Relaxed structures: amorphous As30Te59Se11

A learned potential made each cell by melting and quenching, and DFT then relaxed it at 0 K.

A cell of the glass, with its volume free (30 As, 11 Se and 59 Te atoms), relaxed in r2SCAN+rVV10:
100
Lattice="14.9889 0 0 0 14.9889 0 0 0 14.9889" pbc="T T T"
Se 13.472 6.511 0.045
Te 9.998 7.698 0.083
Te 1.049 6.458 0.556
Te 7.323 7.192 0.639
As 4.425 12.507 0.623
As 6.983 9.809 0.845
Te 0.776 10.431 0.853
As 4.535 10.084 1.215
Te 14.16 13.691 1.33
Te 11.828 4.13 1.393
Te 2.47 1.491 1.574
Te 14.889 2.446 1.835
Te 10.138 14.967 1.81
Te 6.576 13.179 2.023
Te 6.067 0.927 2.212
As 13.271 7.722 2.181
Te 3.887 6.838 2.549
As 10.752 7.444 2.581
Te 8.352 4.629 2.67
As 12.332 12.557 2.836
Te 10.268 2.511 3.15
Te 2.414 13.595 3.136
Te 4.353 4.161 3.389
Se 10.612 9.717 3.413
As 0.844 5.361 3.681
Se 13.502 5.966 3.848
As 8.312 10.428 3.775
Te 13.895 10.728 4.002
Te 12.593 14.747 4.321
Te 2.065 7.611 4.495
Te 2.851 11.066 4.559
As 4.511 13.55 4.719
Te 6.695 4.723 4.799
Te 5.215 1.223 4.853
Te 1.078 1.613 4.955
Te 7.232 8.494 5.203
Te 8.339 14.39 5.188
Te 9.495 11.941 5.701
As 0.088 13.215 5.946
Te 0.983 4.168 6.05
Te 10.952 6.671 6.334
As 12.684 10.336 6.303
Te 11.799 4.064 6.646
As 11.671 13.987 6.696
As 6.395 10.445 6.827
As 2.004 11.919 6.909
Se 3.447 13.902 6.908
Te 14.91 9.116 7.044
As 0.498 0.348 7.232
Se 9.499 3.069 7.24
As 13.384 12.383 7.527
Te 4.385 8.913 7.56
Te 7.294 0.101 7.684
Te 12.99 0.989 7.849
Te 3.61 2.289 8.081
As 14.29 6.771 8.095
Se 1.683 6.623 8.444
As 8.104 9.748 8.493
Te 7.914 6.107 8.831
As 10.287 7.306 8.818
Te 5.495 12.611 9.024
Te 9.49 14.787 9.403
Se 0.243 3.274 9.488
As 9.757 2.447 9.581
As 7.296 2.862 9.918
Te 4.131 4.468 9.884
As 6.696 8.223 9.909
Te 3.896 10.448 9.883
Te 3.005 0.419 10.067
Te 7.972 11.802 10.121
Te 11.567 5.626 10.347
As 1.619 5.139 10.44
Se 13.575 7.2 10.385
Te 11.531 10.673 10.548
As 14.715 13.067 10.553
Te 14.231 10.545 10.987
As 0.754 1.624 11.145
Se 6.718 0.877 11.187
Te 7.607 4.757 11.799
Te 8.471 8.275 11.908
Te 1.957 12.597 11.947
As 4.615 1.756 12.033
Te 4.142 6.697 11.951
Te 12.894 14.102 12.204
As 11.081 12.228 12.654
Te 1.699 3.268 12.98
Te 10.483 1.74 13.061
Te 5.353 12.873 13.091
Te 7.531 10.5 13.258
Te 6.339 3.358 13.91
As 4.377 0.175 13.955
As 1.508 8.672 14.05
Te 1.795 14.599 14.008
Te 14.187 2.853 14.063
Te 10.165 4.297 14.107
Se 3.897 9.041 14.11
Te 4.323 5.293 14.319
As 14.271 11.963 14.291
Te 8.666 0.209 14.461
Se 12.068 10.973 14.474

A cell of the glass, with its volume free (30 As, 11 Se and 59 Te atoms), relaxed in r2SCAN+rVV10:
100
Lattice="14.889 0 0 0 14.889 0 0 0 14.889" pbc="T T T"
Te 0.527 1.39 0.077
As 1.779 10.511 0.282
Se 7.605 11.227 0.648
Te 13.017 12.12 0.744
Te 0.183 8.233 0.79
Te 4.25 4.226 0.979
Se 6.727 7.276 1.007
Te 7.977 3.059 1.213
Se 10.2 8.422 1.16
Te 5.809 0.186 1.446
Te 11.738 2.863 1.399
Te 1.488 3.503 1.531
As 8.929 6.307 1.469
As 12.324 14.677 1.548
Te 3.675 9.491 1.799
As 3.436 14.051 1.932
Te 0.578 12.177 2.022
As 8.701 9.843 2.351
Te 12.159 5.556 2.512
As 9.97 14.447 2.465
As 5.798 2.478 2.657
As 9.756 2.11 2.927
Te 10.765 11.263 3.15
Te 1.252 8.468 3.379
As 2.744 6.164 3.499
Te 13.9 0.176 3.607
As 3.574 12.308 3.738
Te 13.117 8.462 3.772
Te 8.301 6.385 4.03
Te 4.974 7.333 4.052
Te 6.119 12.352 4.425
Se 3.59 1.414 4.54
Te 10.702 5.147 4.779
Te 9.987 14.481 5.112
Te 2.304 14.075 5.307
Te 6.872 2.955 5.392
Se 0.979 3.307 5.407
Te 12.993 13.17 5.38
Te 0.443 11.438 5.504
Te 9.52 11.774 5.598
As 13.823 4.534 5.663
As 2.595 5.063 5.738
As 5.257 1.03 6.253
Te 12.046 8.159 6.288
Te 12.381 2.558 6.586
Te 4.393 8.457 6.846
As 6.77 9.671 6.786
Te 1.197 6.971 6.985
As 5.711 11.958 7.028
Te 8.792 2.302 7.369
As 12.659 10.412 7.598
As 14.09 5.54 7.9
Se 7.713 12.91 8.028
Te 3.676 2.254 8.082
Te 0.338 0.194 8.177
Te 1.28 11.203 8.152
Te 5.156 5.749 8.339
Te 7.898 6.391 8.473
Te 7.169 0.524 8.758
Te 11.329 14.701 8.844
As 13.521 2.087 8.932
Se 10.666 9.949 8.894
Se 0.448 3.822 9.044
As 14.471 9.343 8.957
Te 3.833 14.048 9.207
Te 7.428 9.004 9.261
As 13.542 13.37 9.252
Te 11.087 6.544 9.727
Te 3.52 9.16 9.67
Te 5.509 3.28 9.87
Te 10.894 3.797 10.145
Te 4.65 11.618 10.569
As 11.175 11.389 10.841
Te 0.514 6.448 10.937
As 5.219 7.711 11.227
As 14.343 10.497 11.194
As 14.103 14.6 11.332
Se 2.029 1.843 11.396
Te 9.953 0.286 11.619
Te 5.105 14.602 11.599
Te 8.75 11.181 11.861
As 3.189 4.625 12.012
As 10.19 7.398 12.065
Se 12.326 9.758 12.239
Te 1.034 8.802 12.43
Te 1.14 13.125 12.396
As 0.038 2.454 12.492
Te 7.998 6.062 12.577
Te 12.092 13.913 12.947
Te 11.15 3.497 12.977
Se 3.866 6.76 13.015
Te 5.578 9.609 13.045
As 2.904 0.056 13.161
Te 0.842 4.97 13.339
Te 4.84 3.083 13.432
Te 12.005 6.07 13.517
As 7.733 8.337 13.948
Te 8.57 14.637 14.129
As 9.447 12.134 14.24
Te 3.93 12.604 14.674

A cell of the glass, with its volume free (30 As, 11 Se and 59 Te atoms), relaxed in r2SCAN+rVV10:
100
Lattice="14.8107 0 0 0 14.8107 0 0 0 14.8107" pbc="T T T"
Se 4.095 14.757 0.019
Te 6.801 5.749 0.379
Te 4.302 7.494 0.68
As 9.277 11.034 0.745
Te 0.55 13.391 0.868
As 2.038 0.736 0.971
Te 13.385 9.491 0.991
Te 10.546 4.721 1.217
As 6.33 3.322 1.407
As 9.705 1.509 1.549
Se 13.649 1.877 1.603
As 14.334 4.186 1.651
Te 1.342 6.908 1.982
Te 11.396 11.824 2.113
As 8.814 14.067 2.177
As 4.301 9.145 2.714
Se 1.935 9.493 2.831
Te 5.363 12.041 2.889
Te 6.316 14.733 2.868
Se 8.188 2.921 2.961
As 7.685 8.613 2.95
Te 11.735 1.428 3.31
Te 4.417 3.654 3.277
Te 1.518 12.679 3.463
Te 2.878 0.312 3.551
Te 10.132 7.949 3.618
Te 12.97 5.002 3.714
As 14.119 7.393 3.717
Te 7.661 10.999 4.1
As 4.399 7.507 4.584
Se 6.787 7.177 4.679
Te 13.227 10.494 5.046
As 6.139 3.595 5.302
Te 9.378 0.413 5.381
As 0.333 1.255 5.525
As 6.843 14.536 5.541
Te 0.809 7.14 5.884
As 1.545 9.676 5.871
Te 13.074 13.129 5.944
Se 1.324 3.377 6.033
Te 3.367 13.175 6.125
Te 9.545 4.547 6.253
Te 4.197 9.509 6.287
Te 10.169 8.304 6.386
Se 5.575 1.529 6.467
Te 12.781 1.728 6.693
Te 10.482 12.744 6.882
Te 4.755 5.144 6.98
As 13.116 9.172 7.354
Te 1.25 14.422 7.411
Te 7.65 11.041 7.762
Te 9.618 2.326 8.01
As 10.186 6.149 8.196
As 1.132 3.689 8.415
Te 12.855 5.86 8.473
Se 6.961 7.617 8.492
Te 0.715 10.008 8.504
Te 11.657 10.826 8.82
Te 7.467 13.569 8.864
As 6.034 4.18 9.065
Te 2.993 1.972 9.223
Te 13.979 2.026 9.17
As 3.887 7.731 9.454
Te 4.704 13.737 9.454
Te 1.204 7.499 9.744
Te 4.138 10.409 9.666
As 7.303 9.557 9.918
Te 11.116 14.491 10.244
Te 9.695 4.012 10.254
As 3.998 4.099 10.424
As 6.852 6.154 10.415
Te 13.464 12.891 10.394
As 12.507 4.363 10.605
Te 9.699 8.992 10.961
Te 7.241 1.304 11.329
Se 4.882 7.081 11.534
Se 2.156 13.584 11.715
Te 0.383 5.103 11.811
Te 13.318 8.562 11.949
As 5.641 14.085 11.89
Te 14.67 0.029 12.242
Te 11.32 6.292 12.302
Te 5.421 3.233 12.45
Te 4.347 10.724 12.414
Te 0.268 10.829 12.403
As 3.625 0.558 12.539
Te 11.627 1.112 12.547
As 8.202 8.41 13.095
Te 7.022 10.783 13.17
Te 1.188 2.958 13.49
Te 2.014 8.92 13.513
As 11.968 10.081 13.65
As 9.663 12.69 13.667
Te 8.744 4.007 14.025
Te 12.637 4.562 14.225
Te 3.316 4.426 14.497
As 14.756 7.551 14.473
As 10.082 8.826 14.72
Se 7.957 14.058 14.663
Te 11.783 13.872 14.757

A cell of the glass, with its volume free (30 As, 11 Se and 59 Te atoms), relaxed in r2SCAN+rVV10:
100
Lattice="14.9098 0 0 0 14.9098 0 0 0 14.9098" pbc="T T T"
Te 2.981 11.207 0.059
Te 2.668 6.129 0.313
Te 2.409 2.602 0.538
Te 10.344 5.062 0.456
Te 2.822 14.699 0.459
Se 7.715 2.269 0.625
As 14.493 0.179 0.777
Te 9.249 12.366 1.008
Te 10.182 0.481 1.177
Se 6.355 5.699 1.194
As 6.645 12.725 1.323
Se 12.463 13.98 1.318
Te 14.124 2.681 1.479
Te 6.124 10.161 1.698
As 8.162 4.318 1.951
Te 2.319 9.577 2.397
Te 11.471 2.653 2.488
Te 12.935 9.345 2.652
Te 14.664 7.082 2.893
As 3.302 2.756 3.09
Te 9.765 7.081 3.127
Te 0.196 11.285 3.286
As 4.513 10.37 3.76
Te 3.556 12.939 3.845
Te 1.827 4.74 4.134
Te 5.044 6.761 4.113
Te 2.096 0.825 4.294
Te 12.268 12.908 4.454
As 11.436 5.74 4.674
Te 6.234 0.79 4.895
Te 5.863 4.21 4.854
Te 9.896 10.709 4.98
Se 6.652 11.864 5.202
Te 14.553 3.553 5.264
Te 9.996 3.659 5.379
Te 8.552 8.222 5.409
Te 14.61 7.794 5.68
Te 2.184 8.983 5.68
Te 8.728 0.356 5.941
As 5.079 13.501 5.948
Te 12.565 0.411 5.953
As 3.569 6.807 6.306
As 12.576 11.173 6.412
As 11.088 7.387 6.54
Te 7.894 4.861 6.726
As 0.861 1.851 6.891
As 8.427 11.854 6.912
Te 0.048 12.594 6.905
Te 3.052 3.139 7.488
Se 5.226 7.939 7.688
As 3.298 12.045 7.986
As 11.314 12.614 8.059
As 13.236 14.204 8.238
Te 12.831 5.888 8.281
Se 10.182 6.139 8.336
Te 8.269 9.638 8.31
As 8.004 1.156 8.366
Se 2.941 14.532 8.421
Te 1.155 6.23 8.878
Te 1.101 10.797 8.888
Se 14.629 2.636 9.078
Te 6.767 13.836 9.147
Te 10.496 1.024 9.287
Te 12.51 8.967 9.343
Se 4.889 11.27 9.495
As 1.722 3.722 9.757
As 4.381 7.365 9.861
As 4.67 0.331 9.959
Te 5.733 4.184 10.211
As 11.627 11.342 10.154
Te 7.776 6.004 10.722
Te 9.048 11.107 10.721
Te 3.113 9.542 10.83
Te 1.443 0.31 10.916
Te 11.292 3.896 11.139
As 6.383 8.247 11.061
Te 0.796 7.683 11.211
As 12.901 5.947 11.656
As 3.6 13.806 11.704
As 10.013 0.342 11.839
Te 11.226 8.005 11.77
Te 0.064 11.539 12.018
Te 12.821 13.271 11.97
Se 7.78 1.163 12.116
Te 4.671 3.6 12.727
Te 0.635 3.973 12.677
As 2.797 5.617 12.682
Te 14.284 0.642 12.992
As 10.963 2.316 13.229
Se 5.421 7.743 13.254
As 8.582 3.107 13.405
As 4.732 0.093 13.587
Te 9.176 10.803 13.607
As 6.98 5.937 13.7
Te 6.023 12.705 13.689
As 13.629 5.319 13.969
Te 9.164 7.423 14.303
Te 14.896 7.554 14.66
Te 12.332 9.056 14.795
Te 0.223 11.626 14.826

A cell of the glass, with its volume free (30 As, 11 Se and 59 Te atoms), relaxed in r2SCAN+rVV10:
100
Lattice="14.8521 0 0 0 14.8521 0 0 0 14.8521" pbc="T T T"
Te 6.567 3.591 0.191
Te 11.063 4.126 0.166
Se 12.249 9.839 0.301
Te 7.948 10.832 0.336
Te 2.603 13.75 0.399
Te 14.821 12.98 0.622
Se 1.004 9.829 0.777
As 10.356 8.429 0.927
Te 7.904 14.836 1.061
As 13.975 8.372 1.206
Te 2.255 7.653 1.301
As 6.397 12.578 1.63
Te 11.623 14.605 1.894
Te 5.511 1.206 1.99
Te 9.255 3.168 2.071
Te 5.352 6.07 2.415
Te 4.698 10.325 2.374
As 9.472 10.288 2.37
As 14.413 2.061 2.492
Se 2.926 2.658 2.465
Te 11.362 6.851 2.783
Te 8.572 6.337 3.093
As 12.064 12.282 3.229
As 1.525 0.841 3.375
As 2.717 11.624 3.512
As 8.858 14.392 3.493
Te 14.494 4.379 3.758
As 12.675 1.023 3.947
Se 7.269 12.532 3.866
Te 11.299 3.32 4.07
As 5.058 8.212 4.121
Te 2.342 7.746 4.18
Te 8.129 8.895 4.181
Te 14.393 13.096 4.293
Te 13.989 9.555 4.361
Te 2.495 4.28 4.458
Te 7.486 1.618 4.638
As 1.97 10.063 5.349
Te 3.98 13.041 5.426
Te 5.396 3.864 5.516
Te 10.823 12.628 5.536
As 1.862 1.606 5.754
As 13.762 7.444 5.898
Se 14.502 2.441 6.325
Te 9.635 2.035 6.48
As 13.117 13.302 6.635
Te 4.428 9.919 6.673
Te 10.371 5.78 6.827
Te 4.636 6.971 6.777
Te 1.819 13.942 6.906
Te 11.567 8.298 7.114
Te 13.86 10.888 7.521
Te 4.539 2.605 7.793
Te 0.768 8.07 7.758
Te 2.267 5.725 7.87
As 12.434 4.856 8.126
Te 6.939 12.535 8.094
Te 14.292 1.261 8.673
Te 7.257 9.376 8.689
Te 8.799 0.984 9.022
Te 11.124 14.013 9.227
Te 6.763 3.361 9.254
Se 7.119 6.773 9.288
Te 3.28 11.044 9.651
Te 10.282 11.478 9.848
As 9.418 6.885 9.881
Te 11.51 3.072 10.014
Te 0.665 3.418 9.989
Te 12.825 6.648 10.015
Te 14.317 12.09 10.004
As 4.11 8.647 10.384
As 6.067 12.614 10.482
As 4.953 0.008 10.576
Te 2.418 14.425 11.027
Te 9.406 4.599 11.244
As 7.704 10.066 11.214
As 13.421 4.421 11.348
As 4.471 3.031 11.536
Se 4.474 5.424 11.642
As 2.101 5.605 11.944
Se 9.362 8.454 11.86
Te 13.55 10.246 11.897
As 2.205 11.974 11.908
Te 8.02 13.971 11.852
Te 2.066 8.243 12.039
Se 5.604 9.183 12.224
As 11.121 11.138 12.357
As 6.693 2.555 12.592
As 5.892 0.209 12.924
As 13.953 13.691 13.03
Te 13.834 1.476 13.214
Se 11.597 13.368 13.22
Te 11.062 1.874 13.352
Te 2.789 2.445 13.606
Te 13.844 6.818 13.823
Te 7.781 5.971 13.882
Te 4.001 11.766 13.877
As 2.344 4.948 14.331
Se 14.817 4.661 14.761
Te 5.566 7.385 14.762

A cell of the glass, with its volume free (30 As, 11 Se and 59 Te atoms), relaxed in r2SCAN+rVV10:
100
Lattice="14.8961 0 0 0 14.8961 0 0 0 14.8961" pbc="T T T"
Te 12.703 3.228 0.037
Se 1.17 4.578 0.357
As 3.492 12.322 0.429
Te 5.556 5.157 0.495
As 11.336 0.26 0.622
As 6.83 14.412 0.575
Te 12.063 11.108 0.653
Te 9.943 12.862 0.929
Te 0.221 6.843 1.097
Se 5.027 10.551 1.144
As 7.446 3.051 1.471
Te 6.899 7.524 1.571
Te 2.491 8.17 1.983
Te 4.654 14.124 2.01
Te 1.521 11.788 2.172
Se 8.102 0.684 2.259
Te 0.856 14.476 2.61
Te 1.677 3.578 2.669
Te 13.011 14.409 2.8
Te 9.326 5.117 2.928
Te 4.218 4.832 3.279
Te 5.83 2.511 3.443
Te 13.665 9.221 3.394
Te 10.718 2.824 3.647
As 13.25 3.679 3.596
Te 10.115 10.583 4.268
As 9.918 13.232 4.307
Te 5.388 7.621 4.76
Te 6.464 10.751 4.766
As 0.791 8.566 4.895
Te 13 5.903 4.965
Te 7.401 13.399 5.018
Te 9.405 6.97 5.09
As 12.623 10.904 5.126
Te 14.517 2.216 5.39
Te 1.615 10.964 5.724
Te 3.071 2.011 5.846
As 7.03 5.964 5.839
Se 2.165 5.189 6.022
Te 3.624 14.194 5.997
Se 11.221 13.679 6.363
Te 8.603 2.074 6.695
As 0.06 4.302 7.019
Te 11.116 5.188 6.987
Te 12.421 9.099 7.086
As 14.782 8.05 7.175
As 6.665 10.021 7.302
Te 14.499 13.276 7.429
Te 9.274 10.251 7.499
As 12.029 1.567 7.64
As 3.894 5.034 7.679
Te 6.253 1.64 8.053
Se 7.01 6.751 8.14
Te 3.404 8.539 8.133
As 1.181 9.956 8.148
As 9.556 13.731 8.115
Te 2.222 13.52 8.278
As 3.323 2.703 8.394
Te 5.896 12.285 8.369
Se 12.54 3.695 8.712
As 9.875 1.21 8.822
Se 0.99 2.997 8.879
As 8.502 5.061 8.966
As 2.494 6.397 9.268
Te 13.323 0.054 9.37
Te 11.083 12.653 9.986
Te 6.845 3.274 10.325
Te 11.799 7.452 10.28
Te 9.193 10.435 10.291
As 6.444 11.721 10.886
Te 13.438 10.3 11.04
Te 9.17 6.534 11.069
Te 5.455 8.741 11.49
As 3.278 10.366 11.467
Te 7.927 13.884 11.451
Te 1.477 0.905 11.624
Te 11.117 3.87 11.625
Te 3.787 6.533 11.606
Te 0.393 12.357 11.644
Te 5.773 0.668 11.734
Se 4.25 12.525 11.864
Te 14.871 5.094 12.022
Te 3.215 3.038 12.127
As 13.512 2.852 12.441
As 12.639 6.419 12.559
Te 7.338 4.668 13.066
Te 12.329 14.498 13.171
Te 13.972 8.698 13.314
Se 9.318 1.238 13.647
As 10.953 9.698 13.622
Se 2.315 9.915 13.665
As 10.127 3.483 14.041
As 7.932 7.836 14.023
Te 8.364 10.458 13.995
As 14.41 13.162 14.03
As 6.64 1.749 14.24
Te 1.321 0.228 14.378
Te 3.983 2.465 14.722
Te 10.428 7.358 14.766
As 4.065 8.707 14.776
